Relaxed structures: Pt(001) on LaAlO3(11−20) (rhombohedral perovskite structure)

The metal film is strained to fit the substrate, and the learned potential PET-MAD placed it. DFT then relaxed the substrate's upper half and the film's two nearest planes, with the rest of the film rigid.

The substrate's slab alone (24 Al, 24 La and 72 O atoms), relaxed in r2SCAN+rVV10:
120
Lattice="-7.5637 0 0 0.0408 -16.0306 0 0 0 29.0407" pbc="T T F"
O -3.765 -14.36 5.5
O -7.512 -12.362 5.5
O -3.779 -9.016 5.5
O -7.526 -7.019 5.5
O -3.793 -3.673 5.5
O -7.539 -1.675 5.5
La -1.857 -13.361 6.418
O -1.864 -10.689 6.412
La -1.871 -8.017 6.418
O -1.878 -5.346 6.412
La -1.884 -2.674 6.418
O -1.891 -0.002 6.412
La -5.639 -13.361 6.457
O -5.646 -10.688 6.539
La -5.652 -8.018 6.457
O -5.66 -5.345 6.539
La -5.666 -2.674 6.457
O -5.673 -0.001 6.539
Al -3.723 -15.815 6.594
Al 0.009 -10.907 6.594
Al -3.737 -10.471 6.594
Al -0.005 -5.563 6.594
Al -3.751 -5.128 6.594
Al -0.018 -0.22 6.594
O -0.016 -14.601 7.616
O -3.7 -12.12 7.615
O -0.029 -9.258 7.616
O -3.713 -6.776 7.615
O -0.043 -3.914 7.616
O -3.727 -1.433 7.615
O -3.678 -14.834 8.091
O -0.037 -11.887 8.091
O -3.692 -9.49 8.091
O -0.05 -6.543 8.091
O -3.705 -4.147 8.091
O -0.064 -1.2 8.091
O -5.639 -13.36 9.063
O -5.653 -8.016 9.063
O -5.666 -2.672 9.063
Al -7.517 -13.366 9.187
Al -3.761 -13.354 9.187
La -5.646 -10.688 9.209
La -1.864 -10.688 9.22
Al -7.531 -8.022 9.187
Al -3.774 -8.01 9.187
La -5.66 -5.345 9.209
La -1.877 -5.345 9.22
Al -7.544 -2.679 9.187
Al -3.788 -2.667 9.187
La -5.673 -0.001 9.209
La -1.891 -0.001 9.22
O -1.857 -13.359 9.293
O -1.871 -8.016 9.293
O -1.885 -2.672 9.293
O -7.421 -14.769 10.465
O -3.857 -11.948 10.465
O -7.434 -9.426 10.465
O -3.871 -6.605 10.465
O -7.448 -4.082 10.465
O -3.884 -1.261 10.465
O -3.85 -14.62 10.614
O -7.427 -12.098 10.614
O -3.864 -9.277 10.614
O -7.441 -6.754 10.614
O -3.878 -3.933 10.614
O -7.455 -1.411 10.614
O -1.864 -10.688 11.786
O -1.878 -5.344 11.786
O -1.891 -0.001 11.786
Al -3.754 -16.025 11.891
La -5.639 -13.36 11.869
La -1.858 -13.36 11.858
Al -7.524 -10.694 11.891
Al -3.768 -10.682 11.891
La -5.653 -8.017 11.869
La -1.871 -8.017 11.858
Al -7.537 -5.35 11.891
Al -3.781 -5.338 11.891
La -5.666 -2.673 11.869
La -1.885 -2.673 11.858
Al -7.551 -0.007 11.891
O -5.646 -10.688 12.015
O -5.659 -5.344 12.015
O -5.673 0 12.015
O -0.03 -14.558 12.986
O -3.685 -12.162 12.986
O -0.044 -9.214 12.986
O -3.699 -6.819 12.986
O -0.057 -3.871 12.986
O -3.712 -1.475 12.986
O -3.692 -14.791 13.462
O -0.022 -11.929 13.463
O -3.706 -9.448 13.462
O -0.035 -6.585 13.463
O -3.72 -4.104 13.462
O -0.049 -1.242 13.463
Al 0.016 -13.579 14.483
O -5.639 -13.361 14.538
Al -3.731 -13.142 14.483
Al 0.002 -8.235 14.483
O -5.653 -8.018 14.538
Al -3.744 -7.799 14.483
Al -0.011 -2.891 14.483
O -5.666 -2.674 14.538
Al -3.758 -2.455 14.483
La -5.646 -10.688 14.621
La -5.66 -5.345 14.621
La -5.673 -0.001 14.621
O -1.857 -13.36 14.664
La -1.864 -10.689 14.659
O -1.871 -8.016 14.664
La -1.878 -5.346 14.659
O -1.885 -2.672 14.664
La -1.891 -0.002 14.659
O -7.506 -15.033 15.577
O -3.773 -11.688 15.577
O -7.52 -9.69 15.577
O -3.786 -6.345 15.577
O -7.534 -4.346 15.577
O -3.8 -1.001 15.577

The strained film alone (64 Pt atoms), relaxed in r2SCAN+rVV10:
64
Lattice="-7.5637 0 0 0.0408 -16.0306 0 0 0 29.0407" pbc="T T F"
Pt -7.041 -14.442 17.836
Pt -3.26 -14.442 17.836
Pt -5.156 -12.438 17.836
Pt -1.374 -12.438 17.836
Pt -7.052 -10.435 17.836
Pt -3.27 -10.435 17.836
Pt -5.166 -8.431 17.836
Pt -1.384 -8.431 17.836
Pt -7.062 -6.427 17.836
Pt -3.28 -6.427 17.836
Pt -5.176 -4.423 17.836
Pt -1.394 -4.423 17.836
Pt -7.072 -2.419 17.836
Pt -3.29 -2.419 17.836
Pt -5.186 -0.416 17.836
Pt -1.404 -0.416 17.836
Pt -5.15 -14.44 19.778
Pt -1.368 -14.44 19.778
Pt -7.046 -12.436 19.778
Pt -3.264 -12.436 19.778
Pt -5.16 -10.432 19.778
Pt -1.378 -10.432 19.778
Pt -7.056 -8.428 19.778
Pt -3.274 -8.428 19.778
Pt -5.17 -6.424 19.778
Pt -1.388 -6.424 19.778
Pt -7.066 -4.42 19.778
Pt -3.284 -4.42 19.778
Pt -5.18 -2.416 19.778
Pt -1.399 -2.416 19.778
Pt -7.076 -0.413 19.778
Pt -3.295 -0.413 19.778
Pt -7.039 -14.435 21.744
Pt -3.257 -14.435 21.744
Pt -5.154 -12.431 21.744
Pt -1.372 -12.431 21.744
Pt -7.05 -10.427 21.744
Pt -3.268 -10.427 21.744
Pt -5.164 -8.423 21.744
Pt -1.382 -8.423 21.744
Pt -7.06 -6.42 21.744
Pt -3.278 -6.42 21.744
Pt -5.174 -4.416 21.744
Pt -1.392 -4.416 21.744
Pt -7.07 -2.412 21.744
Pt -3.288 -2.412 21.744
Pt -5.184 -0.408 21.744
Pt -1.402 -0.408 21.744
Pt -5.149 -14.435 23.707
Pt -1.367 -14.435 23.707
Pt -7.045 -12.431 23.707
Pt -3.263 -12.431 23.707
Pt -5.159 -10.427 23.707
Pt -1.377 -10.427 23.707
Pt -7.055 -8.423 23.707
Pt -3.273 -8.423 23.707
Pt -5.169 -6.42 23.707
Pt -1.387 -6.42 23.707
Pt -7.065 -4.416 23.707
Pt -3.283 -4.416 23.707
Pt -5.179 -2.412 23.707
Pt -1.397 -2.412 23.707
Pt -7.075 -0.408 23.707
Pt -3.293 -0.408 23.707
